Relaxed surfaces of HfZr2O (C2/c)

Miller indices refer to the conventional cell with roughly a = 9.7 Å, b = 5.7 Å, c = 6.1 Å, beta = 122.3°. A slab's termination, or an adsorbate's site, needn't be the most stable one. Unless it was free, the lattice is the bulk crystal's, which may come from another functional.

A (001) slab (6 Hf, 6 O and 12 Zr atoms), relaxed in r2SCAN with the first 8 atoms held:
24
Lattice="5.6184 0 0 -2.7808 4.882 0 0 0 29.2067" pbc="T T F"
O -1.34 2.411 12.664
Zr 3.375 0.773 13.948
Zr 0.52 2.433 13.961
Hf 3.333 3.987 13.954
O 1.496 4.029 15.245
Zr -0.365 0.743 16.529
Zr 2.398 2.403 16.543
Hf -0.341 4.071 16.536
O 1.436 4.1 7.822
Zr 0.598 2.456 8.791
Zr 3.274 4.096 8.815
Hf 3.318 0.718 8.863
O 1.45 0.798 10.118
Hf -0.387 0.839 11.35
Zr 2.408 2.412 11.352
Zr -0.431 4.045 11.367
O 1.498 0.767 17.843
Hf 0.543 2.33 19.148
Zr -2.174 4.023 19.145
Zr 3.356 0.769 19.156
O -1.294 2.379 20.388
Hf 2.457 2.393 21.585
Zr -0.368 0.776 21.683
Zr -0.326 3.973 21.67
